Relaxed point defects in Ba5Nb2O10 (Cmc21)

Each is one defect in a periodic cell, named by the atoms that it adds and removes. Nearby atoms may have rearranged, and its site needn't be the most stable one. Unless it was free, the lattice is the bulk crystal's, which may come from another functional.

One interstitial Al atom (AlBa30Nb12O60, charge +2, atomic moments summing to 0.8 μB), loosely relaxed in r2SCAN:
103
Lattice="-9.0668 -5.3011 0 9.0668 -5.3011 0 0 0 18.1957" pbc="T T T"
O 5.714 -5.372 0.058
O 4.392 -2.84 0.138
O -1.714 -8.386 0.423
O 1.546 -7.961 0.424
O -4.682 -3.168 0.463
O -1.316 -2.457 0.611
O 1.12 -3.928 1.506
Ba -5.923 -6.859 1.939
Ba -0.406 -6.725 1.893
Ba 5.511 -6.938 2.029
O -3.192 -6.242 2.357
O -8.313 -5.29 2.556
O 3.365 -5.325 2.625
Ba 2.637 -8.859 2.839
Ba 5.979 -3.51 2.814
Ba -0.272 -2.249 2.944
Al 1.866 -4.503 2.988
O 0.784 -5.526 4.053
O 2.1 -3.079 4.103
O 6.721 -5.851 4.264
O -1.092 -7.784 4.374
O -5.823 -5.68 4.417
O -4.253 -2.683 4.585
Ba -3.042 -5.4 4.822
O 1.713 -8.043 5.029
O -1.428 -3.193 4.987
O 4.755 -2.877 4.952
Ba 0.129 -10.316 5.177
Ba 3.363 -5.447 5.327
Nb 0.215 -6.9 5.428
Nb 3.164 -1.935 5.476
Nb -2.747 -1.947 5.553
O -1.115 -6.103 6.691
O 1.716 -1.233 6.714
O -4.682 -6.32 6.932
O 5.007 -6.263 6.916
O -0.037 -8.484 7.021
O 1.457 -6.158 7.036
O -1.479 -1.072 7.015
Ba -5.791 -3.525 7.096
O 3.075 -3.398 7.111
Ba -2.91 -8.759 7.201
Ba 0.06 -3.509 7.244
O -3.017 -3.346 7.205
Nb -6 -7.079 8.425
Nb 0.114 -6.994 8.417
Nb -2.921 -1.725 8.511
Ba 0.088 -10.547 9.135
Ba -2.937 -5.278 9.122
O -6.111 -5.288 9.157
Ba 3.103 -5.267 9.215
O -1.483 -7.66 9.28
O -0.064 -5.3 9.342
O 6.093 -5.269 9.327
O 4.588 -7.656 9.445
O 1.557 -2.402 9.419
O -4.593 -7.78 9.489
O 1.479 -7.76 9.47
O -1.507 -2.46 9.555
Ba -2.783 -8.886 11.203
Ba -5.887 -3.716 11.188
Ba 0.093 -3.667 11.343
O -0.235 -9.796 11.512
O -3.343 -4.619 11.535
O 2.541 -4.614 11.57
Ba 0.102 -7.158 11.889
Ba 3.021 -1.962 11.883
Ba -2.96 -1.92 11.92
O -6.221 -5.108 13.545
O 5.907 -5.082 13.48
O -4.372 -7.732 13.644
O -1.585 -7.931 13.708
O 4.417 -7.909 13.718
O 1.647 -7.75 13.733
O -0.192 -5.077 13.761
O 1.408 -2.587 13.816
O -1.341 -2.414 13.773
Ba -0.042 -10.571 13.967
Ba -3.017 -5.26 13.998
Ba 2.921 -5.297 14.007
Nb 2.994 -8.837 14.61
Nb 5.988 -3.51 14.561
Nb -0.018 -3.448 14.814
Ba -0.074 -7.088 15.923
Ba -6.083 -7.034 15.939
O 4.569 -4.246 15.899
O 1.507 -9.419 16.004
Ba 5.962 -7.013 15.967
O -4.833 -4.39 15.995
O 7.259 -4.401 16.004
O -2.999 -7.31 16.147
O 1.256 -4.399 16.138
O -1.575 -3.921 16.14
O 3.098 -7.29 16.223
O 0.203 -1.972 16.384
Nb 2.862 -8.83 17.546
Nb 5.925 -3.609 17.482
Nb -0.219 -3.609 17.714
O -0.517 -5.467 18.007
Ba -3.221 -5.372 18.017
Ba 2.918 -5.256 17.987
Ba -0.068 -10.524 18.092
O -6.373 -5.365 18.161

One interstitial Al atom (AlBa30Nb12O60, charge +3), loosely relaxed in HSE06:
103
Lattice="-9.0668 -5.3011 0 9.0668 -5.3011 0 0 0 18.1957" pbc="T T T"
O -1.698 -8.064 0.091
Ba 3.007 -5.329 0.103
O 5.927 -5.235 0.065
O 4.422 -2.764 0.203
O 0.129 -4.997 0.434
O 1.726 -7.674 0.569
O -4.737 -3.713 0.817
O 0.971 -2.315 0.786
O -7.05 -5.091 1.12
Al 1.04 -0.964 2.024
Ba -0.498 -7.029 2.061
Ba -4.855 -6.256 2.06
Ba -2.981 -2.087 2.076
O -0.604 -0.461 2.339
O -2.385 -5.288 2.415
O 3.967 -5.865 2.511
Ba 5.871 -4.104 2.749
Ba 2.853 -8.274 3.013
Ba -0.01 -3.729 2.955
O 1.689 -1.597 3.561
O 4.158 -2.812 4.23
O 0.601 -5.765 4.338
O -5.388 -5.253 4.405
O -1.438 -7.82 4.589
O 4.639 -7.845 4.839
O -1.53 -2.75 4.832
O 1.309 -8.467 4.946
O 6.189 -5.426 4.903
Ba 8.891 -5.329 5.044
Ba -2.842 -5.246 5.039
Ba 3.23 -5.295 5.083
Nb -5.971 -6.849 5.192
Nb 0.088 -7.16 5.558
Nb -2.96 -1.836 5.758
O -4.601 -6.563 6.641
O -7.259 -6.123 6.566
O 2.625 -3.223 6.609
O -1.164 -6.188 6.931
Ba -2.947 -8.822 6.953
O 1.456 -6.509 6.99
Ba -6.003 -3.523 7.028
O -0.255 -8.638 7.164
O 4.872 -6.18 7.212
O -3.119 -3.346 7.216
Ba -0.087 -3.587 7.255
O -1.541 -1.206 7.252
Nb 2.963 -1.857 8.133
Nb 0.017 -7.111 8.499
Nb -2.95 -1.782 8.681
O -5.936 -5.439 8.965
O 4.354 -2.807 8.987
Ba -3.075 -5.388 9.08
Ba 3.008 -5.378 9.075
Ba -8.97 -5.25 9.141
O 1.467 -2.419 9.162
O 0.169 -5.381 9.331
O 1.434 -7.938 9.436
O -1.457 -7.677 9.578
O 4.536 -7.612 9.636
O 6.421 -5.5 9.709
O -1.753 -2.897 9.687
Ba -5.931 -3.894 11.148
Ba 5.771 -3.434 11.086
Ba 0.284 -3.728 11.202
O -3.924 -5.567 11.476
O 2.856 -4.481 11.48
O 0.72 -10.122 11.614
Ba 2.948 -1.776 11.838
Ba 0.233 -7.463 11.935
Ba -3.052 -1.88 11.949
O -1.733 -7.864 13.446
O 5.968 -5.125 13.408
O 0.15 -5.195 13.629
O -1.41 -2.749 13.667
O 4.527 -2.668 13.688
O 1.427 -2.646 13.79
Ba -3.119 -5.426 13.854
O -6.112 -5.175 13.91
Ba 2.997 -5.194 13.915
O -4.609 -2.722 13.906
Ba -8.923 -5.363 14.009
O 1.584 -7.946 14.16
Nb -3.013 -8.839 14.46
Nb -0.012 -3.587 14.643
Nb -5.981 -3.579 14.896
O 7.322 -4.304 15.837
O 4.667 -4.335 15.931
Ba 3.037 -1.831 15.907
O -3.081 -7.301 15.974
Ba 6.026 -6.956 15.963
Ba -0.059 -7.048 16.059
O -1.182 -4.453 16.054
O -0.054 -1.954 16.11
O 1.395 -4.113 16.255
O 1.589 -9.611 16.44
O -4.911 -4.559 16.353
O 3.256 -7.444 16.562
Nb 5.826 -3.516 17.403
Nb 0.029 -3.384 17.614
Ba -2.818 -5.22 17.841
Nb 2.806 -8.91 17.857
Ba 8.657 -5.244 17.869
O -1.706 -2.797 18.139

One interstitial Al atom (AlBa30Nb12O60, charge +2, atomic moments summing to 0.8 μB), loosely relaxed in HSE06:
103
Lattice="-9.0668 -5.3011 0 9.0668 -5.3011 0 0 0 18.1957" pbc="T T T"
O 4.407 -2.864 0.137
O -1.73 -8.468 0.43
O 1.561 -7.991 0.426
O -4.716 -3.254 0.514
O -1.304 -2.464 0.627
O 1.124 -3.948 1.503
Ba -5.929 -6.867 1.92
Ba -0.417 -6.751 1.882
Ba 5.497 -6.933 1.995
O -3.144 -6.275 2.347
O -8.273 -5.352 2.569
O 3.386 -5.32 2.618
Ba 5.972 -3.505 2.829
Ba 2.625 -8.889 2.856
Al 1.883 -4.519 2.981
Ba -0.27 -2.281 2.961
O 0.822 -5.573 4.046
O 2.118 -3.09 4.101
O 6.749 -5.903 4.243
O -1.065 -7.786 4.388
O -5.746 -5.73 4.381
O -4.237 -2.688 4.607
Ba -3.017 -5.409 4.8
O -1.44 -3.224 5.007
O 4.755 -2.94 4.982
O 1.702 -8.093 5.054
Ba 0.119 -10.319 5.194
Ba 3.379 -5.426 5.337
Nb 0.24 -6.914 5.435
Nb 3.191 -1.942 5.469
Nb -2.733 -1.956 5.553
O -1.07 -6.088 6.677
O 1.75 -1.225 6.677
O -4.66 -6.352 6.912
O 5.054 -6.236 6.895
O 1.493 -6.2 7.035
O -1.449 -1.115 7.002
O -0.054 -8.47 7.051
Ba -5.769 -3.486 7.089
O 3.061 -3.381 7.14
Ba -2.903 -8.705 7.219
Ba 0.077 -3.488 7.229
O -3.032 -3.316 7.245
Nb -5.993 -7.054 8.421
Nb 0.125 -6.973 8.42
Nb 6.157 -6.992 8.512
Ba 0.093 -10.536 9.149
O -6.084 -5.249 9.095
Ba -2.919 -5.248 9.131
Ba 3.098 -5.243 9.23
O -1.474 -7.583 9.3
O -0.027 -5.259 9.297
O 6.141 -5.214 9.259
O 1.564 -2.324 9.422
O -4.609 -7.728 9.507
O 1.463 -7.721 9.499
O 4.604 -7.563 9.469
O -1.518 -2.397 9.585
Ba -2.767 -8.892 11.176
Ba -5.846 -3.722 11.159
Ba 0.111 -3.667 11.306
O -0.266 -9.783 11.514
O -3.348 -4.576 11.531
O 2.528 -4.568 11.574
Ba 0.106 -7.184 11.913
Ba 3.025 -1.977 11.918
Ba -2.939 -1.932 11.958
O 5.812 -5.021 13.427
O -6.281 -5.052 13.516
O -1.609 -7.938 13.706
O 4.399 -7.918 13.722
O -4.37 -7.657 13.692
O -0.258 -5.014 13.708
O 1.644 -7.689 13.783
O 1.389 -2.591 13.837
O -1.342 -2.342 13.855
Ba -0.044 -10.559 13.963
Ba -3.037 -5.255 13.985
Ba 2.919 -5.293 13.999
Nb 2.971 -8.823 14.613
Nb 5.966 -3.503 14.553
Nb -0.033 -3.454 14.814
Ba -0.096 -7.088 15.923
Ba -6.086 -7.041 15.934
O 4.536 -4.202 15.876
O 1.492 -9.39 15.998
Ba 5.946 -7.02 15.961
O -4.878 -4.424 15.974
O 7.201 -4.442 15.965
O 1.191 -4.474 16.093
O -1.584 -3.909 16.135
O -2.968 -7.341 16.172
O 3.14 -7.324 16.261
O 0.258 -2.031 16.441
Nb 5.916 -3.637 17.474
Nb 2.861 -8.859 17.551
Nb -0.241 -3.636 17.719
O -0.56 -5.484 18.009
Ba -3.234 -5.403 18.009
Ba 2.892 -5.246 17.958
Ba -0.066 -10.556 18.092
O -6.407 -5.39 18.132
O 5.657 -5.405 18.19

One interstitial Al atom (AlBa30Nb12O60, charge +1), loosely relaxed in HSE06:
103
Lattice="-9.0668 -5.3011 0 9.0668 -5.3011 0 0 0 18.1957" pbc="T T T"
Ba -0.042 -0.103 0.061
O 1.541 -8.321 0.258
O -4.664 -3.202 0.287
O -1.771 -8.526 0.57
O 4.358 -3.605 0.617
O 1.579 -3.786 0.682
O -1.23 -3.022 0.666
Al 3.014 -4.185 1.839
Ba 5.83 -7.064 1.947
Ba -0.367 -6.754 2.015
O 3.238 -5.917 2.073
Ba -5.833 -6.478 2.298
O -2.925 -6.027 2.379
O -8.302 -5.701 2.512
Ba 2.748 -8.443 2.854
Ba -3.122 -8.623 2.973
Ba 0.172 -2.973 2.996
O 6.474 -5.574 4.216
O 0.283 -5.453 4.332
O -4.321 -2.543 4.431
O -1.257 -7.89 4.582
O -5.79 -5.29 4.658
O -1.572 -2.887 4.845
O 1.514 -8.015 4.916
Ba -2.98 -5.158 4.908
Ba 0.105 -10.394 5.015
O 4.506 -2.635 4.957
O 1.641 -2.46 4.977
Ba 3.001 -5.008 5.107
Nb 6.127 -6.977 5.433
Nb 0.068 -6.899 5.527
Nb -5.943 -6.856 5.728
O -1.25 -6.098 6.84
O 4.842 -6.069 6.753
O -1.578 -0.958 6.905
Ba 3.102 -8.684 7.038
O 1.42 -6.203 7.001
Ba -2.955 -8.578 7.117
O -4.577 -6.246 7.148
O -7.24 -5.999 7.101
Ba 0.018 -3.302 7.087
O -3.165 -3.154 7.104
O -0.083 -8.454 7.17
O 2.966 -3.147 7.303
Nb 6.087 -6.886 8.383
Nb 0.04 -6.916 8.468
Nb -6.009 -6.908 8.63
Ba 0.018 -10.467 9.092
Ba 3.035 -5.176 9.106
Ba -2.96 -5.13 9.07
O 6.098 -5.101 9.127
O 0.029 -5.118 9.167
O -5.867 -5.13 9.345
O 4.581 -7.433 9.437
O -1.58 -2.319 9.425
O -1.501 -7.464 9.459
O 1.398 -7.651 9.56
O 1.525 -2.123 9.638
O -4.641 -7.698 9.677
Ba -5.889 -3.515 11.144
Ba 0.052 -3.688 11.19
Ba 6.198 -3.661 11.17
O -0.438 -9.821 11.544
O -2.995 -4.463 11.543
O 2.511 -4.67 11.553
Ba -0.017 -7.239 11.911
Ba -2.871 -1.946 11.866
Ba 3.014 -2.05 11.965
O -6.227 -5.145 13.341
O 5.867 -5.102 13.517
O 4.373 -7.979 13.604
O -0.203 -5.09 13.589
O 1.583 -7.889 13.727
O -1.712 -7.873 13.842
O -4.451 -7.808 13.864
Ba -3.028 -5.369 13.898
Ba 2.93 -5.43 13.888
O 1.342 -2.597 13.856
O -1.382 -2.439 13.902
Ba -0.038 -0.055 13.921
Nb -6.071 -3.661 14.504
Nb -0.048 -3.595 14.714
Nb 5.958 -3.617 14.67
O -4.798 -4.571 15.854
O -7.488 -4.413 15.919
Ba -3.101 -1.927 15.895
Ba -0.076 -7.375 15.979
O 1.258 -4.55 15.988
O 4.595 -4.471 15.993
O 7.31 -4.358 16.025
Ba 2.982 -1.921 15.973
O 3.088 -7.579 16.063
O -1.467 -4.133 16.108
O -3.21 -7.525 16.452
O 0.245 -2.2 16.514
Nb -6.143 -3.848 17.45
Ba 2.953 -5.75 17.632
Nb 5.927 -3.845 17.634
Nb 0.008 -3.793 17.67
O -0.356 -5.652 17.987
Ba -3.065 -5.383 18.026
O 6.125 -5.697 18.061
O -6.158 -5.624 18.115

One interstitial Mg atom (Ba30MgNb12O60, charge +2), loosely relaxed in r2SCAN:
103
Lattice="-9.0668 -5.3011 0 9.0668 -5.3011 0 0 0 18.1957" pbc="T T T"
O 5.8 -5.395 0.038
O 4.425 -2.864 0.157
O -1.681 -8.395 0.395
O 1.521 -7.982 0.399
O -4.699 -3.148 0.44
O -1.404 -2.65 0.598
O 1.201 -3.636 1.159
Ba 5.502 -6.959 2.047
Ba -5.887 -6.849 1.964
Ba -0.463 -6.815 1.952
O -3.159 -6.257 2.354
O -8.343 -5.297 2.546
O 3.499 -5.349 2.533
Ba 5.93 -3.565 2.819
Ba 2.624 -8.844 2.854
Mg 1.84 -4.472 2.876
Ba -0.293 -2.253 2.934
O 0.62 -5.54 4.087
O 6.724 -5.865 4.236
O 2.011 -2.931 4.159
O -1.149 -7.85 4.44
O -5.807 -5.607 4.449
O -4.279 -2.667 4.564
Ba -3.055 -5.402 4.827
O 4.715 -2.839 4.939
O 1.675 -8.026 5.016
O -1.46 -3.178 4.969
Ba 0.095 -10.306 5.174
Ba 3.3 -5.423 5.245
Nb 0.168 -6.89 5.429
Nb -2.782 -1.935 5.538
Nb 3.107 -1.901 5.463
O -1.165 -6.139 6.725
O 1.717 -1.16 6.749
O 4.961 -6.248 6.88
O -4.669 -6.301 6.984
O 1.426 -6.155 7.022
O -1.506 -1.062 6.992
O -0.026 -8.522 7.079
Ba -5.817 -3.547 7.072
O 3.048 -3.372 7.095
Ba -2.913 -8.729 7.175
Ba 0.061 -3.505 7.21
O -3.04 -3.326 7.186
Nb -5.982 -7.062 8.426
Nb 0.11 -7.005 8.422
Nb 6.131 -7.002 8.485
Ba -8.976 -5.261 9.113
Ba -2.921 -5.259 9.101
O -6.117 -5.285 9.202
Ba 3.089 -5.256 9.185
O -1.485 -7.641 9.318
O -0.066 -5.279 9.32
O 6.075 -5.247 9.298
O 1.554 -2.405 9.411
O -4.6 -7.782 9.516
O 1.488 -7.731 9.497
O 4.59 -7.637 9.45
O -1.517 -2.43 9.532
Ba -2.791 -8.9 11.188
Ba -5.865 -3.704 11.179
Ba 0.092 -3.678 11.277
O -0.23 -9.811 11.511
O -3.24 -4.576 11.547
O 2.523 -4.615 11.574
Ba 0.1 -7.168 11.877
Ba 3.005 -1.971 11.884
Ba -2.916 -1.935 11.915
O -6.194 -5.108 13.535
O 5.914 -5.088 13.469
O -1.583 -7.919 13.71
O 4.424 -7.897 13.705
O 1.642 -7.759 13.737
O -4.371 -7.747 13.653
O -0.146 -5.071 13.765
O 1.428 -2.592 13.899
O -1.329 -2.391 13.88
Ba -0.018 -10.546 13.955
Ba -3.023 -5.289 13.992
Ba 2.944 -5.313 14.005
Nb 3.007 -8.832 14.598
Nb 6.008 -3.526 14.557
Nb -0.021 -3.48 14.813
O 4.587 -4.264 15.905
O 1.518 -9.454 15.998
Ba -0.067 -7.096 15.972
Ba 5.971 -7.06 16.004
Ba -6.029 -7.035 15.951
O -4.82 -4.394 15.985
O 7.287 -4.403 15.982
O -2.99 -7.315 16.149
O 3.096 -7.306 16.207
O 1.229 -4.409 16.241
O -1.511 -3.973 16.169
O 0.257 -2.058 16.541
Nb 2.85 -8.846 17.536
Nb 5.944 -3.614 17.478
Nb -0.116 -3.618 17.786
Ba -3.211 -5.351 18.043
Ba 3.018 -5.311 17.999
Ba -0.064 -10.523 18.126
O -0.556 -5.438 18.098
O -6.358 -5.373 18.171

One interstitial Mg atom (Ba30MgNb12O60), loosely relaxed in r2SCAN:
103
Lattice="-9.0668 -5.3011 0 9.0668 -5.3011 0 0 0 18.1957" pbc="T T T"
Ba -3.06 -5.375 0.03
Ba -8.955 -5.352 0.051
O -5.785 -5.3 0.135
O -4.578 -2.711 0.056
O 1.548 -8.247 0.191
O -1.663 -7.831 0.311
O 1.383 -2.616 0.341
O 0.25 -5.211 0.407
O 6.442 -5.194 0.393
O 4.524 -3.047 0.402
O -1.479 -2.942 0.611
Ba 5.724 -6.998 2.033
Ba 0.286 -7.112 2.082
Ba -5.983 -6.962 2.266
O 3.084 -6.27 2.361
O -3.508 -5.91 2.499
O -8.097 -5.343 2.489
Ba -2.992 -8.595 2.68
Ba -6.009 -3.694 2.8
Ba 0.094 -3.397 2.864
O 6.374 -5.648 4.262
O -1.224 -7.916 4.383
O 0.312 -5.509 4.35
O 4.428 -2.968 4.58
O -4.31 -2.774 4.553
O 1.561 -8.083 4.735
O -1.528 -3.022 4.736
O 1.672 -2.627 4.657
Ba 3.056 -5.333 4.806
Ba -3.037 -5.368 4.931
Ba -8.719 -5.342 4.948
O -5.709 -5.45 5.054
Nb -2.883 -1.878 5.44
Nb 0.117 -7.033 5.471
Nb 3.165 -1.918 5.813
Ba 6.335 -3.847 6.187
O 4.777 -6.229 6.704
O -1.207 -6.187 6.787
Ba 3.101 -8.636 6.916
O -1.601 -1.016 6.855
O -0.125 -8.593 7.03
O 1.423 -6.379 7
Ba 0.119 -3.433 6.968
O 1.572 -1.054 7.062
O 2.833 -3.465 7.208
O -3.099 -3.197 7.177
O -4.137 -7.07 7.296
Nb -6.035 -6.968 8.444
Nb -0.035 -7.025 8.395
Nb 5.982 -6.795 8.368
Mg -3.372 -8.191 8.708
O 6.007 -4.86 8.833
O -5.652 -5.139 8.925
Ba 0.011 -10.583 9.002
Ba -2.922 -5.057 9.033
O -0.05 -5.265 9.203
Ba 2.894 -5.182 9.175
O -1.654 -7.583 9.399
O 1.295 -7.842 9.477
O 4.53 -7.338 9.493
O -1.71 -2.129 9.531
O 1.476 -2.209 9.604
O 4.287 -2.642 9.894
Ba -5.961 -3.778 11.036
Ba 0.001 -3.634 11.184
Ba 6.295 -3.947 11.391
O -0.359 -9.894 11.534
O -3.293 -4.503 11.5
O 2.238 -4.795 11.62
Ba 0.055 -7.191 11.912
Ba -3.027 -2.047 11.946
Ba 2.957 -2.063 11.952
O 3.908 -7.709 13.321
O -6.066 -5.124 13.441
O -2.018 -7.81 13.524
O 6.057 -5.219 13.721
O 1.007 -2.504 13.658
O -0.129 -5.225 13.756
O 1.17 -8.199 13.915
Ba -3.109 -5.335 13.983
Ba 2.872 -5.305 14.046
O 4.265 -2.955 13.96
O -1.797 -2.905 13.987
Ba 9 -5.316 14.053
Nb 2.89 -8.827 14.494
Nb -0.147 -3.583 14.722
Nb 5.934 -3.553 14.693
O -4.679 -4.122 15.803
O -1.622 -9.407 16.037
O 2.791 -7.321 16.021
O -7.29 -4.6 16.042
Ba 5.999 -7.09 16.121
O 1.333 -4.182 16.074
O -3.281 -7.328 16.164
Ba -0.055 -7.079 16.153
O 4.818 -4.577 16.225
Ba 2.942 -1.847 16.204
O -1.315 -4.5 16.29
O -0.269 -2.024 16.25
Nb -6.037 -3.64 17.418
Nb 6.057 -3.587 17.597
Nb -0.066 -3.544 17.671
Ba 2.958 -5.405 18.108

One interstitial Mg atom (Ba30MgNb12O60, charge +1, atomic moments summing to 0.9 μB), loosely relaxed in r2SCAN:
103
Lattice="-9.0668 -5.3011 0 9.0668 -5.3011 0 0 0 18.1957" pbc="T T T"
O 5.759 -5.371 0.03
O 4.424 -2.828 0.154
O -1.694 -8.394 0.423
O 1.522 -7.993 0.433
O -4.721 -3.195 0.499
O -1.376 -2.521 0.559
O 1.187 -3.676 1.233
Ba -0.466 -6.746 1.924
Ba 5.526 -6.952 2.02
Ba -5.924 -6.85 1.961
O -3.14 -6.229 2.36
O -8.305 -5.329 2.566
O 3.541 -5.332 2.569
Ba 5.934 -3.551 2.817
Ba 2.632 -8.844 2.865
Mg 1.86 -4.478 2.891
Ba -0.287 -2.287 2.906
O 0.648 -5.564 4.105
O 2.024 -2.944 4.195
O 6.719 -5.857 4.253
O -1.127 -7.865 4.42
O -5.798 -5.611 4.468
O -4.271 -2.672 4.57
Ba -3.053 -5.406 4.835
O 1.69 -8.048 5.042
O -1.451 -3.181 4.977
O 4.741 -2.822 4.958
Ba 0.106 -10.332 5.168
Ba 3.307 -5.434 5.253
Nb 0.174 -6.915 5.43
Nb -2.775 -1.94 5.537
Nb 3.117 -1.911 5.472
O -1.152 -6.14 6.72
O 1.734 -1.149 6.768
O 4.989 -6.224 6.883
O -4.657 -6.305 7.012
O 1.434 -6.175 7.037
O -1.486 -1.094 7.009
O -0.042 -8.535 7.078
Ba -5.822 -3.566 7.095
O 3.046 -3.38 7.094
Ba -2.916 -8.738 7.193
Ba 0.069 -3.515 7.226
O -3.058 -3.333 7.181
Nb -5.985 -7.066 8.437
Nb 0.108 -7.009 8.427
Nb 6.131 -7.015 8.489
Ba -8.974 -5.262 9.122
Ba -2.918 -5.255 9.113
O -6.108 -5.299 9.234
Ba 3.077 -5.249 9.196
O -1.5 -7.639 9.31
O -0.056 -5.294 9.34
O 6.095 -5.268 9.321
O 4.565 -7.64 9.421
O 1.544 -2.411 9.41
O -4.607 -7.824 9.509
O 1.476 -7.765 9.492
O -1.539 -2.479 9.539
Ba -2.785 -8.893 11.2
Ba -5.87 -3.698 11.2
Ba 0.092 -3.669 11.345
O -0.239 -9.811 11.507
O -3.311 -4.59 11.536
O 2.532 -4.63 11.573
Ba 0.105 -7.16 11.881
Ba 3.009 -1.952 11.882
Ba -2.943 -1.919 11.916
O -6.196 -5.107 13.549
O 5.926 -5.085 13.482
O -4.373 -7.751 13.642
O -1.589 -7.914 13.692
O 4.427 -7.903 13.725
O 1.662 -7.756 13.724
O -0.161 -5.106 13.782
O 1.39 -2.578 13.813
O -1.332 -2.421 13.772
Ba -3.015 -5.265 13.995
Ba 2.922 -5.293 14.022
Ba 9.043 -5.291 13.962
Nb 3.006 -8.834 14.618
Nb 6.007 -3.513 14.561
Nb -0.029 -3.479 14.84
Ba -0.062 -7.116 15.93
O 4.593 -4.243 15.905
Ba 2.987 -1.755 15.936
O 1.509 -9.432 16
Ba 5.988 -7.028 15.977
O -4.83 -4.395 16.007
O 7.292 -4.38 15.991
O -2.983 -7.301 16.143
O -1.594 -3.962 16.112
O 3.095 -7.306 16.235
O 1.344 -4.345 16.151
O 0.208 -1.969 16.414
Nb 5.939 -3.595 17.482
Nb 2.844 -8.848 17.555
Nb -0.148 -3.609 17.699
O -0.478 -5.461 18.011
Ba -3.185 -5.336 18.016
Ba 2.968 -5.265 18.004
Ba -0.079 -10.542 18.123
O -6.386 -5.385 18.156

One interstitial Mg atom (Ba30MgNb12O60, charge +2), relaxed in HSE06:
103
Lattice="-9.0668 -5.3011 0 9.0668 -5.3011 0 0 0 18.1957" pbc="T T T"
O 4.443 -2.899 0.177
O -1.695 -8.469 0.424
O 1.525 -8.016 0.404
O -4.729 -3.196 0.477
O -1.399 -2.678 0.628
O 1.187 -3.677 1.153
Ba -0.489 -6.821 1.938
Ba 5.488 -6.954 2.035
Ba -5.909 -6.858 1.955
O -3.137 -6.293 2.355
O 3.52 -5.347 2.541
O -8.299 -5.362 2.55
Ba 5.915 -3.564 2.845
Ba 2.614 -8.875 2.867
Mg 1.86 -4.492 2.878
Ba -0.285 -2.286 2.96
O 0.653 -5.593 4.079
O 6.758 -5.911 4.222
O 2.033 -2.942 4.176
O -1.117 -7.869 4.436
O -5.746 -5.656 4.424
O -4.255 -2.686 4.575
Ba -3.032 -5.419 4.813
O 1.671 -8.082 5.035
O -1.462 -3.218 4.992
O 4.714 -2.886 4.964
Ba 0.099 -10.318 5.195
Ba 3.316 -5.406 5.268
Nb 0.19 -6.917 5.428
Nb -2.763 -1.952 5.533
Nb 3.132 -1.909 5.464
O -1.126 -6.134 6.701
O 1.75 -1.153 6.718
O 5.006 -6.234 6.846
O -4.653 -6.328 6.967
O 1.455 -6.195 7.014
O -1.477 -1.1 6.978
O -0.041 -8.512 7.101
Ba -5.791 -3.519 7.055
O 3.042 -3.353 7.126
Ba -2.91 -8.673 7.179
Ba 0.082 -3.487 7.186
O -3.047 -3.305 7.22
Nb -5.979 -7.037 8.423
Nb 0.119 -6.988 8.413
Nb 6.142 -6.973 8.477
Ba -8.969 -5.249 9.123
O -6.104 -5.244 9.129
Ba -2.91 -5.241 9.102
Ba 3.087 -5.237 9.193
O 6.102 -5.194 9.214
O -1.474 -7.573 9.321
O -0.043 -5.245 9.263
O 1.561 -2.337 9.412
O -4.617 -7.724 9.533
O 1.468 -7.69 9.513
O 4.605 -7.556 9.453
O -1.529 -2.366 9.557
Ba -2.776 -8.899 11.15
Ba -5.831 -3.705 11.136
Ba 0.105 -3.686 11.24
O -0.267 -9.794 11.507
O -3.265 -4.548 11.534
O 2.508 -4.582 11.569
Ba 0.106 -7.195 11.895
Ba 3.006 -1.998 11.918
Ba -2.906 -1.944 11.943
O 5.841 -5.027 13.423
O -6.25 -5.049 13.496
O -1.617 -7.907 13.708
O 4.396 -7.894 13.704
O -4.379 -7.684 13.705
O -0.196 -5.019 13.739
O 1.628 -7.711 13.793
Ba -0.024 -10.537 13.948
O 1.417 -2.591 13.931
O -1.324 -2.34 13.926
Ba -3.035 -5.288 13.981
Ba 2.933 -5.307 13.995
Nb 2.986 -8.82 14.598
Nb 5.985 -3.516 14.552
Nb -0.036 -3.476 14.822
O 4.569 -4.234 15.896
O 1.508 -9.431 15.995
Ba -0.089 -7.1 15.98
Ba 5.952 -7.06 15.997
Ba -6.031 -7.046 15.961
O -4.856 -4.411 15.966
O 7.242 -4.419 15.952
O -2.975 -7.341 16.188
O 3.124 -7.33 16.238
O 1.181 -4.454 16.226
O -1.52 -3.939 16.175
O 0.288 -2.091 16.59
Nb 2.849 -8.865 17.541
Nb 5.943 -3.638 17.482
Nb -0.135 -3.642 17.798
Ba -3.231 -5.364 18.047
Ba 3.012 -5.308 17.987
Ba -0.052 -10.538 18.132
O -0.601 -5.456 18.092
O -6.365 -5.388 18.155
O 5.769 -5.425 18.191
